Relaxed structures from a DFT study of SnF4 adsorbed on hydroxylated α-Al2O3(0001), with 15.3 bridging OH per nm²

They can include metastable forms and reference structures, such as a clean host or a free molecule. Learned potentials proposed many of the starting structures, and made any amorphous part.

The free adsorbate (4 F and 1 Sn atoms), relaxed in r2SCAN+rVV10:
5
pbc="F F F"
Sn 0.001 -0.001 0
F 1.496 -0.936 -0.659
F 0.429 1.823 0.192
F -0.493 -0.705 1.675
F -1.433 -0.181 -1.208

A slab (49 Al, 4 F, 21 H, 84 O and 1 Sn atoms), relaxed in r2SCAN+rVV10 with the first 35 atoms held:
159
Lattice="12.5758 0 0 -6.2879 10.891 0 0 0 28" pbc="T T F"
Al 0.001 0 5
Al 8.085 1.556 5
Al 3.594 3.112 5
Al -0.897 4.668 5
Al 7.187 6.224 5
Al 2.696 7.78 5
Al -1.796 9.335 5
O 11.002 0.59 5.137
O 1.299 1.069 5.137
O 3.871 1.453 5.137
O 6.511 2.146 5.137
O 9.383 2.625 5.137
O -0.621 3.009 5.137
O 2.019 3.702 5.137
O 4.892 4.181 5.137
O 7.464 4.565 5.137
O -2.472 5.258 5.137
O 0.401 5.737 5.137
O 2.972 6.121 5.137
O 5.612 6.814 5.137
O -4.091 7.293 5.137
O -1.519 7.677 5.137
O 1.121 8.369 5.137
O 3.994 8.848 5.137
O 6.565 9.233 5.137
O -3.37 9.925 5.137
O -0.498 10.404 5.137
O 2.074 10.789 5.137
Al 5.391 1.038 6.002
Al 0.899 2.594 6.002
Al 8.984 4.149 6.002
Al 4.492 5.705 6.002
Al 0.001 7.261 6.002
Al -4.49 8.817 6.002
Al 3.594 10.373 6.002
Al 2.697 0.52 6.28
Al 10.779 2.073 6.282
Al 6.289 3.63 6.282
Al 1.801 5.187 6.28
Al -2.696 6.744 6.279
Al 5.389 8.299 6.28
Al 0.899 9.855 6.283
O 4.277 0.066 7.279
O 6.79 0.558 7.28
O 9.598 0.935 7.279
O -0.215 1.623 7.28
O 2.298 2.114 7.276
O 5.109 2.487 7.278
O 7.872 3.178 7.283
O 10.382 3.677 7.286
O 0.617 4.046 7.279
O 3.378 4.731 7.279
O 5.891 5.225 7.275
O 8.704 5.601 7.285
O -1.115 6.288 7.283
O 1.396 6.78 7.281
O 4.206 7.155 7.277
O 6.967 7.846 7.273
O -3.09 8.338 7.278
O -0.288 8.708 7.283
O 2.478 9.4 7.279
O 4.991 9.895 7.277
O -4.777 10.269 7.277
Al -0.89 4.668 8.135
Al 7.179 6.223 8.144
Al 12.572 0 8.153
Al 8.088 1.555 8.158
Al 3.599 3.107 8.153
Al 2.698 7.778 8.154
Al -1.799 9.34 8.155
Al 5.393 1.034 8.616
Al 0.905 2.585 8.61
Al 8.982 4.15 8.619
Al 4.487 5.701 8.613
Al 0.004 7.265 8.606
Al -4.501 8.832 8.602
Al 3.59 10.372 8.615
O 8.276 7.192 9.436
O 8.363 0.123 9.468
O 11.185 0.477 9.467
O 1.116 0.959 9.464
O 3.873 1.672 9.463
O 6.699 2.033 9.469
O 9.203 2.523 9.473
O -0.628 3.224 9.451
O 2.209 3.585 9.459
O 4.712 4.072 9.464
O 7.466 4.79 9.465
O -2.273 5.168 9.503
O 0.208 5.63 9.481
O 2.967 6.341 9.462
O 5.792 6.696 9.463
O -1.521 7.874 9.482
O 1.306 8.257 9.463
O 3.808 8.739 9.462
O 6.561 9.456 9.461
O -3.179 9.812 9.457
O -0.68 10.287 9.467
Al -2.761 6.769 10.332
Al 2.703 0.511 10.392
Al 10.777 2.061 10.408
Al 6.292 3.627 10.397
Al 1.819 5.175 10.395
Al 5.386 8.292 10.39
Al 0.91 9.852 10.405
Al 12.557 0.016 10.723
Al 8.063 1.575 10.735
Al 3.579 3.125 10.725
Al -0.879 4.622 10.684
Al 7.158 6.236 10.719
Al 2.676 7.796 10.726
Al -1.798 9.356 10.736
O 0.646 4.191 11.55
H -0.35 6.814 11.522
O -2.925 8.204 11.547
O 6.932 0.444 11.603
O 9.606 1.114 11.579
O -0.424 1.536 11.62
O 2.447 1.993 11.601
O 5.118 2.654 11.57
O 7.663 3.101 11.627
O -2.034 3.587 11.604
O 3.175 4.649 11.615
O 6.048 5.112 11.614
O 8.73 5.805 11.564
O 1.522 6.672 11.579
O 4.214 7.315 11.562
O 6.765 7.765 11.61
H 7.489 8.412 11.617
O -0.259 8.871 11.563
O 2.28 9.317 11.623
O 5.135 9.778 11.599
O -4.766 10.423 11.57
O -2.221 10.868 11.628
H 4.819 0.592 11.669
H 0.323 2.156 11.664
H 8.416 3.714 11.664
H 3.919 5.271 11.665
O -1.134 6.227 11.727
H 3.038 9.925 11.658
H 7.256 0.166 12.463
H 9.779 1.332 12.495
H 2.804 1.736 12.454
H 5.284 2.889 12.482
H -1.785 3.37 12.508
H 0.857 4.363 12.473
H 6.417 4.843 12.458
H 8.792 6.118 12.476
H 1.743 6.417 12.482
H 4.373 7.527 12.482
H -2.978 8.081 12.498
H -0.123 9 12.505
H 5.482 9.512 12.453
H -4.612 10.691 12.476
Sn -1.147 6.19 13.761
F 0.681 5.564 14.004
F -2.986 6.823 13.961
F -1.739 4.448 14.312
F -0.574 7.943 14.299

A slab (49 Al, 4 F, 21 H, 84 O and 1 Sn atoms), relaxed in r2SCAN+rVV10 with the first 35 atoms held:
159
Lattice="12.5758 0 0 -6.2879 10.891 0 0 0 28" pbc="T T F"
Al 0.001 0 5
Al 8.085 1.556 5
Al 3.594 3.112 5
Al -0.897 4.668 5
Al 7.187 6.224 5
Al 2.696 7.78 5
Al -1.796 9.335 5
O 11.002 0.59 5.137
O 1.299 1.069 5.137
O 3.871 1.453 5.137
O 6.511 2.146 5.137
O 9.383 2.625 5.137
O -0.621 3.009 5.137
O 2.019 3.702 5.137
O 4.892 4.181 5.137
O 7.464 4.565 5.137
O -2.472 5.258 5.137
O 0.401 5.737 5.137
O 2.972 6.121 5.137
O 5.612 6.814 5.137
O -4.091 7.293 5.137
O -1.519 7.677 5.137
O 1.121 8.369 5.137
O 3.994 8.848 5.137
O 6.565 9.233 5.137
O -3.37 9.925 5.137
O -0.498 10.404 5.137
O 2.074 10.789 5.137
Al 5.391 1.038 6.002
Al 0.899 2.594 6.002
Al 8.984 4.149 6.002
Al 4.492 5.705 6.002
Al 0.001 7.261 6.002
Al -4.49 8.817 6.002
Al 3.594 10.373 6.002
Al 2.695 0.517 6.281
Al 10.78 2.073 6.282
Al 6.293 3.631 6.28
Al 1.796 5.189 6.279
Al -2.696 6.742 6.28
Al 5.391 8.3 6.285
Al 0.9 9.854 6.28
O 4.276 0.066 7.281
O 6.79 0.557 7.275
O 9.601 0.931 7.278
O -0.212 1.623 7.283
O 2.298 2.123 7.284
O 5.109 2.49 7.279
O 7.869 3.175 7.279
O 10.382 3.669 7.274
O 0.619 4.045 7.285
O 3.376 4.733 7.28
O 5.887 5.224 7.282
O 8.696 5.598 7.277
O -1.118 6.29 7.272
O 1.401 6.782 7.278
O 4.204 7.153 7.284
O 6.969 7.846 7.282
O -3.094 8.338 7.275
O -0.285 8.712 7.276
O 2.482 9.4 7.278
O 4.996 9.893 7.283
O -4.775 10.271 7.28
Al 3.601 3.115 8.129
Al -0.908 4.669 8.144
Al 0.004 0 8.161
Al 8.091 1.55 8.152
Al 7.189 6.222 8.158
Al 2.694 7.783 8.157
Al -1.799 9.331 8.152
Al 5.398 1.026 8.608
Al 0.896 2.599 8.616
Al 8.975 4.146 8.614
Al 4.496 5.713 8.61
Al -0.008 7.275 8.603
Al -4.497 8.811 8.614
Al 3.599 10.368 8.619
O 3.857 1.668 9.448
O 0.19 5.634 9.436
O 8.365 0.115 9.461
O 11.194 0.479 9.47
O 1.125 0.979 9.472
O 6.7 2.027 9.455
O 9.2 2.515 9.462
O -0.622 3.235 9.463
O 2.218 3.614 9.505
O 4.697 4.076 9.478
O 7.455 4.783 9.464
O -2.294 5.141 9.462
O 2.971 6.315 9.478
O 5.8 6.704 9.466
O 8.298 7.18 9.463
O -1.523 7.899 9.461
O 1.314 8.253 9.457
O 3.814 8.731 9.471
O 6.577 9.466 9.479
O -3.188 9.806 9.461
O -0.679 10.291 9.46
Al 1.731 5.213 10.331
Al 2.701 0.489 10.376
Al 10.776 2.072 10.394
Al 6.307 3.614 10.395
Al -2.699 6.737 10.392
Al 5.403 8.303 10.417
Al 0.909 9.843 10.392
Al -0.014 0.034 10.742
Al 8.066 1.567 10.726
Al 3.618 3.072 10.674
Al -0.927 4.679 10.717
Al 7.16 6.237 10.732
Al 2.696 7.792 10.742
Al -1.811 9.356 10.726
O 5.131 2.615 11.529
O 1.567 6.637 11.54
O 6.939 0.433 11.599
O 9.606 1.098 11.566
O -0.429 1.56 11.627
F 2.504 2.032 11.57
O 7.662 3.091 11.614
O -2.047 3.561 11.607
O 0.647 4.226 11.563
O 6.002 5.108 11.583
H 4.139 5.187 11.601
O 8.701 5.761 11.563
O -1.32 6.206 11.611
H -0.593 6.851 11.625
O 4.236 7.322 11.561
O 6.776 7.762 11.628
O -2.953 8.228 11.594
O -0.275 8.867 11.57
O 2.269 9.307 11.627
O 5.149 9.79 11.61
O -4.752 10.523 11.598
O -2.227 10.888 11.594
H 4.795 0.631 11.654
H 0.28 2.218 11.679
H 8.407 3.712 11.66
H 7.542 8.358 11.673
H 3.023 9.919 11.672
O 3.337 4.614 11.777
H 7.296 0.177 12.452
H 9.779 1.324 12.48
H 5.304 2.823 12.456
H -1.699 3.301 12.463
H 0.706 4.574 12.465
H 6.222 4.844 12.484
H 8.864 5.961 12.485
H 1.548 6.477 12.49
H 4.375 7.381 12.511
H -2.623 7.971 12.458
H -0.107 9.118 12.478
H 5.467 9.509 12.471
H -4.565 10.856 12.477
Sn 3.282 4.552 13.843
F 5.122 3.828 13.943
F 1.473 5.339 13.885
F 3.984 6.295 14.256
O 2.588 3.028 14.825
H 3.31 2.403 14.963
